Relaxed structures: Cs2NbBr2I4

One point defect at a time was put into Cs2NbBr2I4: Nb vacancy; Cs vacancy; Br interstitial. The perfect cell has 36 atoms. Its lattice was held, and the atoms relaxed.

A neutral Nb vacancy in Cs2NbBr2I4 (I4/mmm), 36-atom cell, relaxed in r2SCAN:
{"group": "I4/mmm", "cell": {"a": 11.639, "c": 22.173}, "sites": [["Br", "4e", 0, 0, 0.1479], ["Br", "4e", 0, 0, 0.3862], ["Br", "8g", 0, 0.5, 0.1355], ["Cs", "16m", 0.2216, 0.2216, 0.1208], ["I", "8i", 0, 0.2667, 0], ["I", "8j", 0, 0.2396, 0.5], ["I", "16n", 0, 0.2614, 0.2577], ["Nb", "2b", 0, 0, 0.5], ["Nb", "4d", 0, 0.5, 0.25]]}

A neutral Nb vacancy in Cs2NbBr2I4 (I4/mmm), 36-atom cell, relaxed in PBEsol:
{"group": "I4/mmm", "cell": {"a": 11.27, "c": 21.876}, "sites": [["Br", "4e", 0, 0, 0.1482], ["Br", "4e", 0, 0, 0.3854], ["Br", "8g", 0, 0.5, 0.1341], ["Cs", "16m", 0.224, 0.224, 0.1217], ["I", "8i", 0, 0.2624, 0], ["I", "8j", 0, 0.2457, 0.5], ["I", "16n", 0, 0.2561, 0.2584], ["Nb", "2b", 0, 0, 0.5], ["Nb", "4d", 0, 0.5, 0.25]]}

A neutral Cs vacancy in Cs2NbBr2I4 (I4/mmm), 36-atom cell, relaxed in r2SCAN:
{"group": "I-42m", "cell": {"a": 11.639, "c": 22.173}, "sites": [["Br", "8i", 0.2452, 0.2452, 0.0103], ["Br", "8i", 0.25, 0.25, 0.2395], ["Cs", "2a", 0, 0, 0], ["Cs", "4c", 0, 0.5, 0], ["Cs", "4d", 0, 0.5, 0.25], ["Cs", "4e", 0, 0, 0.2509], ["I", "16j", 0.0078, 0.249, 0.6238], ["I", "16j", 0.0081, 0.2505, 0.1262], ["Nb", "8i", 0.2467, 0.2467, 0.624]]}

A neutral Cs vacancy in Cs2NbBr2I4 (I4/mmm), 36-atom cell, relaxed in PBEsol:
{"group": "I-42m", "cell": {"a": 11.27, "c": 21.876}, "sites": [["Br", "8i", 0.2463, 0.2463, 0.0086], ["Br", "8i", 0.2488, 0.2488, 0.7402], ["Cs", "2a", 0, 0, 0], ["Cs", "4c", 0, 0.5, 0], ["Cs", "4d", 0, 0.5, 0.25], ["Cs", "4e", 0, 0, 0.2505], ["I", "16j", 0.0018, 0.2485, 0.6234], ["I", "16j", 0.0045, 0.2508, 0.1258], ["Nb", "8i", 0.2457, 0.2457, 0.6235]]}

A neutral Br interstitial in Cs2NbBr2I4 (I4/mmm), 36-atom cell, relaxed in r2SCAN:
37
Lattice="8.2302 8.2302 0 -8.2302 8.2302 0 0 8.2302 11.0863" pbc="T T T"
I -2 6.23 0.034
Nb 0 8.23 0.015
I 2 10.23 0.034
I 6.227 10.233 0.058
I 2.003 14.458 0.058
Nb 0 16.46 0.086
I -6.26 10.2 0.183
I -1.97 14.49 0.183
Br 0 8.23 2.528
Br 0 16.46 2.66
Cs -0.053 4.045 2.754
Cs -4.185 8.178 2.754
Cs 4.185 8.283 2.754
Cs 0.053 12.415 2.754
Br -4.115 12.345 2.906
Br 4.115 12.345 3.198
I -2.083 6.147 5.053
I 2.083 10.313 5.053
Nb -4.115 12.345 5.427
I -6.113 10.347 5.472
I -2.125 10.355 5.454
I -6.106 14.336 5.454
I -2.117 14.343 5.472
I 2.139 14.321 5.787
I -2.139 18.6 5.787
Nb 4.115 12.345 5.869
Br 3.031 11.261 8.046
Br -4.115 12.345 8.019
Br 5.199 13.429 8.046
Cs -0.244 12.354 8.312
Cs -4.107 16.217 8.312
Cs 4.107 16.704 8.312
Cs 0.244 20.567 8.312
Br 0 16.46 8.545
Br 0 8.23 8.635
I 1.993 14.468 11.046
I -1.993 18.453 11.046

A neutral Br interstitial in Cs2NbBr2I4 (I4/mmm), 36-atom cell, relaxed in PBEsol:
37
Lattice="7.9692 7.9692 0 -7.9692 7.9692 0 0 7.9692 10.9379" pbc="T T T"
I 5.992 9.946 0.044
I 1.977 13.961 0.044
I -1.975 5.994 0.074
Nb 0 7.969 0.055
I 1.975 9.944 0.074
Nb 0 15.938 0.055
I -6.023 9.915 0.155
I -1.946 13.992 0.155
Br 0 7.969 2.553
Br 0 15.938 2.627
Cs -0.046 3.894 2.718
Cs -4.075 7.923 2.718
Cs 4.075 8.015 2.718
Cs 0.046 12.045 2.718
Br -3.985 11.954 2.829
Br 3.985 11.954 3.123
I -1.991 5.978 4.986
I 1.991 9.96 4.986
Nb -3.985 11.954 5.343
I 2.02 5.949 5.383
I -5.958 9.981 5.388
I -2.02 9.99 5.383
I -2.012 13.927 5.388
I 2.029 13.91 5.707
I -2.029 17.967 5.707
Nb 3.985 11.954 5.775
Br 2.913 10.883 7.944
Br -3.985 11.954 7.932
Br 5.056 13.025 7.944
Cs -0.267 12.003 8.206
Cs -3.936 15.671 8.206
Cs 3.936 16.206 8.206
Cs 0.267 19.874 8.206
Br 0 15.938 8.436
Br 0 7.969 8.473
I 1.967 13.971 10.914
I -1.967 17.905 10.914
